Relaxed crystal structures

Mn3Co2 (P4132), relaxed in r2SCAN:
{"group": "P4_132", "cell": {"a": 6.373}, "sites": [["Co", "8c", 0.0685, 0.0685, 0.0685], ["Mn", "12d", 0.125, 0.2037, 0.4537]]}

Mn3Co2 (R-3m), relaxed in r2SCAN:
{"group": "R-3m", "cell": {"a": 4.126, "c": 12.547}, "sites": [["Mn", "3a", 0, 0, 0], ["Mn", "6c", 0, 0, 0.2037], ["Co", "6c", 0, 0, 0.4003]]}
